Relaxed structures from a DFT study of AlH(acac) adsorbed on Rh(111)

They can include metastable forms and reference structures, such as a clean host or a free molecule. Learned potentials proposed many of the starting structures, and made any amorphous part.

A slab (AlC5H8O2Rh64), relaxed in rev-vdW-DF2 with the first 32 atoms held:
80
Lattice="10.7803 0 0 -5.3901 9.336 0 0 0 25" pbc="T T F"
Rh 0 1.556 6
Rh 2.695 1.556 6
Rh 5.39 1.556 6
Rh 8.085 1.556 6
Rh -1.347 3.89 6
Rh 1.347 3.89 6
Rh 4.043 3.89 6
Rh 6.738 3.89 6
Rh -2.695 6.224 6
Rh 0 6.224 6
Rh 2.695 6.224 6
Rh 5.39 6.224 6
Rh -4.043 8.558 6
Rh -1.348 8.558 6
Rh 1.348 8.558 6
Rh 4.043 8.558 6
Rh 1.347 0.778 8.2
Rh 4.043 0.778 8.2
Rh 6.738 0.778 8.2
Rh 9.433 0.778 8.2
Rh 0 3.112 8.2
Rh 2.695 3.112 8.2
Rh 5.39 3.112 8.2
Rh 8.085 3.112 8.2
Rh -1.347 5.446 8.2
Rh 1.347 5.446 8.2
Rh 4.043 5.446 8.2
Rh 6.738 5.446 8.2
Rh -2.695 7.78 8.2
Rh 0 7.78 8.2
Rh 2.695 7.78 8.2
Rh 5.39 7.78 8.2
Rh 0.003 0 10.341
Rh 2.701 4.662 10.338
Rh 5.399 0 10.381
Rh 8.069 0.008 10.37
Rh 1.342 2.34 10.356
Rh 4.059 2.343 10.369
Rh 6.743 2.336 10.379
Rh 9.415 2.327 10.378
Rh -0.007 4.67 10.362
Rh 5.387 4.689 10.402
Rh 8.075 4.667 10.368
Rh -1.359 7.002 10.366
Rh 1.348 7.025 10.382
Rh 4.029 7.013 10.383
Rh 6.712 6.993 10.392
Rh -2.694 9.334 10.36
Rh 0.037 1.585 12.51
Rh 2.695 1.57 12.528
Rh 5.37 1.573 12.526
Rh -1.366 3.888 12.533
Rh 1.341 3.895 12.523
Rh 4.027 3.886 12.533
Rh 6.747 3.876 12.549
Rh -2.702 6.223 12.539
Rh -0.026 6.202 12.525
Rh 2.635 6.183 12.502
Rh -4.01 8.579 12.514
Rh -1.367 8.558 12.528
Rh 4.087 8.645 12.475
Rh 8.102 1.515 12.717
Rh 1.29 8.54 12.686
Rh 5.392 6.219 12.774
Al 3.774 7.159 14.441
H 5.439 6.303 14.452
O 4 8.993 14.605
C 8.309 0.57 14.656
C 1.601 9.221 14.782
H 6.153 0.565 14.974
H -1.237 2.177 15.415
C 1.424 7.93 15.367
H -0.143 6.482 15.534
H 7.79 2.426 15.649
O 2.402 7.082 15.613
H -0.716 8.182 15.568
C 8.594 1.677 15.652
C 0.086 7.502 15.882
H 8.669 1.24 16.666
H 0.134 7.468 16.984

A slab (AlC5H8O2Rh64), relaxed in rev-vdW-DF2 with the first 32 atoms held:
80
Lattice="10.7803 0 0 -5.3901 9.336 0 0 0 25" pbc="T T F"
Rh 0 1.556 6
Rh 2.695 1.556 6
Rh 5.39 1.556 6
Rh 8.085 1.556 6
Rh -1.347 3.89 6
Rh 1.347 3.89 6
Rh 4.043 3.89 6
Rh 6.738 3.89 6
Rh -2.695 6.224 6
Rh 0 6.224 6
Rh 2.695 6.224 6
Rh 5.39 6.224 6
Rh -4.043 8.558 6
Rh -1.348 8.558 6
Rh 1.348 8.558 6
Rh 4.043 8.558 6
Rh 1.347 0.778 8.2
Rh 4.043 0.778 8.2
Rh 6.738 0.778 8.2
Rh 9.433 0.778 8.2
Rh 0 3.112 8.2
Rh 2.695 3.112 8.2
Rh 5.39 3.112 8.2
Rh 8.085 3.112 8.2
Rh -1.347 5.446 8.2
Rh 1.347 5.446 8.2
Rh 4.043 5.446 8.2
Rh 6.738 5.446 8.2
Rh -2.695 7.78 8.2
Rh 0 7.78 8.2
Rh 2.695 7.78 8.2
Rh 5.39 7.78 8.2
Rh -0.004 0.01 10.369
Rh 2.687 0.01 10.371
Rh 5.383 0.003 10.367
Rh 8.078 0.002 10.366
Rh -1.349 2.338 10.366
Rh 1.345 2.35 10.388
Rh 4.029 2.337 10.357
Rh 6.73 2.338 10.365
Rh -2.693 4.669 10.37
Rh 0.006 4.667 10.386
Rh 2.685 4.668 10.388
Rh 5.382 4.676 10.357
Rh -1.349 6.999 10.37
Rh 1.338 6.998 10.357
Rh 4.041 7 10.358
Rh 6.731 7.004 10.369
Rh -0.023 1.542 12.534
Rh 2.695 1.542 12.536
Rh 5.381 1.558 12.533
Rh 8.071 1.559 12.532
Rh -1.383 3.893 12.538
Rh 4.078 3.875 12.535
Rh 6.725 3.897 12.533
Rh -2.711 6.23 12.536
Rh -0.025 6.248 12.534
Rh 5.386 6.233 12.541
Rh 2.688 6.274 12.531
Rh -4.052 8.559 12.534
Rh -1.356 8.565 12.534
Rh 1.339 8.566 12.531
Rh 4.031 8.561 12.534
Rh 1.291 3.869 12.702
H 1 3.728 14.307
Al 2.678 4.665 14.512
O 2.399 6.076 15.64
O 3.781 3.798 15.68
H 3.356 8.61 15.691
H 6.463 3.475 15.768
C 4.692 4.48 16.313
C 3.41 6.587 16.28
C 4.568 5.852 16.577
C 3.28 8.03 16.632
C 5.911 3.711 16.698
H 2.28 8.228 17.042
H 5.622 2.75 17.145
H 5.385 6.357 17.089
H 4.058 8.37 17.324
H 6.568 4.27 17.373

A slab (AlC5H8O2Rh64), relaxed in rev-vdW-DF2 with the first 32 atoms held:
80
Lattice="10.7803 0 0 -5.3901 9.336 0 0 0 25" pbc="T T F"
Rh 0 1.556 6
Rh 2.695 1.556 6
Rh 5.39 1.556 6
Rh 8.085 1.556 6
Rh -1.347 3.89 6
Rh 1.347 3.89 6
Rh 4.043 3.89 6
Rh 6.738 3.89 6
Rh -2.695 6.224 6
Rh 0 6.224 6
Rh 2.695 6.224 6
Rh 5.39 6.224 6
Rh -4.043 8.558 6
Rh -1.348 8.558 6
Rh 1.348 8.558 6
Rh 4.043 8.558 6
Rh 1.347 0.778 8.2
Rh 4.043 0.778 8.2
Rh 6.738 0.778 8.2
Rh 9.433 0.778 8.2
Rh 0 3.112 8.2
Rh 2.695 3.112 8.2
Rh 5.39 3.112 8.2
Rh 8.085 3.112 8.2
Rh -1.347 5.446 8.2
Rh 1.347 5.446 8.2
Rh 4.043 5.446 8.2
Rh 6.738 5.446 8.2
Rh -2.695 7.78 8.2
Rh 0 7.78 8.2
Rh 2.695 7.78 8.2
Rh 5.39 7.78 8.2
Rh 9.436 2.321 10.328
Rh 0.002 0.003 10.363
Rh 2.688 0.008 10.362
Rh 5.382 -0.001 10.36
Rh 8.082 -0.001 10.355
Rh 4.034 2.344 10.363
Rh 1.34 2.355 10.386
Rh 6.736 2.35 10.364
Rh -2.703 4.687 10.353
Rh -0.01 4.674 10.374
Rh 2.673 4.665 10.388
Rh 5.379 4.673 10.369
Rh -4.032 6.997 10.393
Rh -1.377 6.988 10.395
Rh 1.326 6.991 10.386
Rh 4.041 6.998 10.367
Rh -1.41 3.841 12.445
Rh -0.016 1.55 12.528
Rh 2.696 1.561 12.529
Rh 5.392 1.571 12.525
Rh 8.078 1.551 12.522
Rh 4.051 3.896 12.541
Rh 6.731 3.897 12.532
Rh 2.719 6.246 12.527
Rh 5.39 6.233 12.538
Rh -4.058 8.577 12.528
Rh -1.353 8.605 12.509
Rh 1.364 8.582 12.519
Rh 4.042 8.568 12.531
Rh 0.022 6.299 12.565
Rh 1.382 3.882 12.737
Rh -2.672 6.229 12.873
H 1.545 3.881 14.402
Al -0.236 4.426 14.456
O -0.497 6.193 14.829
C -1.813 6.623 14.821
H -1.293 8.732 14.863
C -2.878 5.66 15.073
H 6.916 6.072 15.301
H -2.986 8.373 15.339
C -1.951 8.011 15.39
O -1.463 3.804 15.646
C 8.131 4.348 15.579
H 7.009 2.546 15.675
H 6.043 4.016 16.017
C 7.019 3.537 16.156
H -1.618 7.992 16.445
H 7.209 3.374 17.23

A slab (AlC5H8O2Rh64), relaxed in rev-vdW-DF2 with the first 32 atoms held:
80
Lattice="10.7803 0 0 -5.3901 9.336 0 0 0 25" pbc="T T F"
Rh 0 1.556 6
Rh 2.695 1.556 6
Rh 5.39 1.556 6
Rh 8.085 1.556 6
Rh -1.347 3.89 6
Rh 1.347 3.89 6
Rh 4.043 3.89 6
Rh 6.738 3.89 6
Rh -2.695 6.224 6
Rh 0 6.224 6
Rh 2.695 6.224 6
Rh 5.39 6.224 6
Rh -4.043 8.558 6
Rh -1.348 8.558 6
Rh 1.348 8.558 6
Rh 4.043 8.558 6
Rh 1.347 0.778 8.2
Rh 4.043 0.778 8.2
Rh 6.738 0.778 8.2
Rh 9.433 0.778 8.2
Rh 0 3.112 8.2
Rh 2.695 3.112 8.2
Rh 5.39 3.112 8.2
Rh 8.085 3.112 8.2
Rh -1.347 5.446 8.2
Rh 1.347 5.446 8.2
Rh 4.043 5.446 8.2
Rh 6.738 5.446 8.2
Rh -2.695 7.78 8.2
Rh 0 7.78 8.2
Rh 2.695 7.78 8.2
Rh 5.39 7.78 8.2
Rh 0.003 0.001 10.382
Rh 5.386 0.009 10.351
Rh 8.086 0.002 10.371
Rh 1.341 2.329 10.361
Rh 4.037 2.33 10.363
Rh 6.73 2.336 10.368
Rh 9.431 2.333 10.37
Rh -0.007 4.671 10.367
Rh 2.688 4.67 10.365
Rh 5.385 4.678 10.369
Rh 8.076 4.679 10.372
Rh -4.045 7.019 10.389
Rh -1.362 7.003 10.356
Rh 1.339 7.006 10.365
Rh 4.04 7.007 10.366
Rh -2.705 9.335 10.389
Rh -0.027 1.581 12.534
Rh 2.685 1.597 12.542
Rh 5.388 1.562 12.537
Rh 8.068 1.564 12.536
Rh -1.358 3.899 12.534
Rh 1.339 3.896 12.532
Rh 4.03 3.891 12.534
Rh 6.728 3.892 12.534
Rh -2.696 6.214 12.538
Rh -0.008 6.226 12.534
Rh 2.681 6.225 12.531
Rh 5.366 6.209 12.534
Rh -1.307 8.546 12.529
Rh 1.335 8.565 12.534
Rh 4.006 8.561 12.537
Rh -4.107 8.544 12.697
H -4.447 8.456 14.294
Al -2.65 9.138 14.52
O 2.746 1.279 15.593
H 4.25 3.528 15.609
O -1.817 8.083 15.757
H 0.716 7.166 16.01
C 3.824 1.57 16.264
C -0.808 8.563 16.422
C 4.764 0.601 16.643
C 4.016 3.017 16.564
H 3.075 3.454 16.929
C 0.181 7.552 16.897
H 5.652 0.925 17.184
H 4.83 3.199 17.275
H -0.344 6.698 17.346
H 0.909 7.971 17.601

A slab (AlC5H8O2Rh64), relaxed in rev-vdW-DF2 with the first 32 atoms held:
80
Lattice="10.7803 0 0 -5.3901 9.336 0 0 0 25" pbc="T T F"
Rh 0 1.556 6
Rh 2.695 1.556 6
Rh 5.39 1.556 6
Rh 8.085 1.556 6
Rh -1.347 3.89 6
Rh 1.347 3.89 6
Rh 4.043 3.89 6
Rh 6.738 3.89 6
Rh -2.695 6.224 6
Rh 0 6.224 6
Rh 2.695 6.224 6
Rh 5.39 6.224 6
Rh -4.043 8.558 6
Rh -1.348 8.558 6
Rh 1.348 8.558 6
Rh 4.043 8.558 6
Rh 1.347 0.778 8.2
Rh 4.043 0.778 8.2
Rh 6.738 0.778 8.2
Rh 9.433 0.778 8.2
Rh 0 3.112 8.2
Rh 2.695 3.112 8.2
Rh 5.39 3.112 8.2
Rh 8.085 3.112 8.2
Rh -1.347 5.446 8.2
Rh 1.347 5.446 8.2
Rh 4.043 5.446 8.2
Rh 6.738 5.446 8.2
Rh -2.695 7.78 8.2
Rh 0 7.78 8.2
Rh 2.695 7.78 8.2
Rh 5.39 7.78 8.2
Rh 2.693 0.01 10.37
Rh 5.382 0.01 10.37
Rh 8.08 0.003 10.364
Rh 10.775 0.003 10.367
Rh 1.351 2.335 10.358
Rh 6.728 2.34 10.366
Rh 9.428 2.337 10.365
Rh 4.035 2.35 10.387
Rh -0.004 4.677 10.353
Rh 2.692 4.669 10.387
Rh 5.374 4.667 10.384
Rh 8.073 4.67 10.371
Rh -1.351 7.005 10.37
Rh 1.341 6.999 10.359
Rh 4.041 6.998 10.362
Rh 6.729 7 10.37
Rh 2.679 1.546 12.532
Rh 5.395 1.538 12.537
Rh -0.013 1.558 12.533
Rh 8.081 1.558 12.533
Rh -1.353 3.894 12.531
Rh 1.291 3.879 12.53
Rh 6.756 3.895 12.537
Rh -2.702 6.231 12.537
Rh -0.018 6.232 12.539
Rh 5.393 6.244 12.531
Rh 2.681 6.272 12.541
Rh -4.048 8.563 12.534
Rh -1.355 8.562 12.537
Rh 1.342 8.559 12.531
Rh 4.035 8.567 12.533
Rh 4.088 3.869 12.705
H 4.383 3.739 14.31
Al 2.652 4.569 14.515
O 2.728 6.013 15.628
H 1.408 8.38 15.636
O 1.686 3.561 15.693
H -0.928 2.863 15.795
C 0.687 4.109 16.322
C 1.649 6.381 16.258
C 0.611 5.489 16.567
C 1.564 7.832 16.586
C -0.406 3.177 16.719
H 2.523 8.182 16.995
H -0.271 5.877 17.073
H 0.02 2.267 17.165
H 0.742 8.065 17.271
H -1.131 3.639 17.399
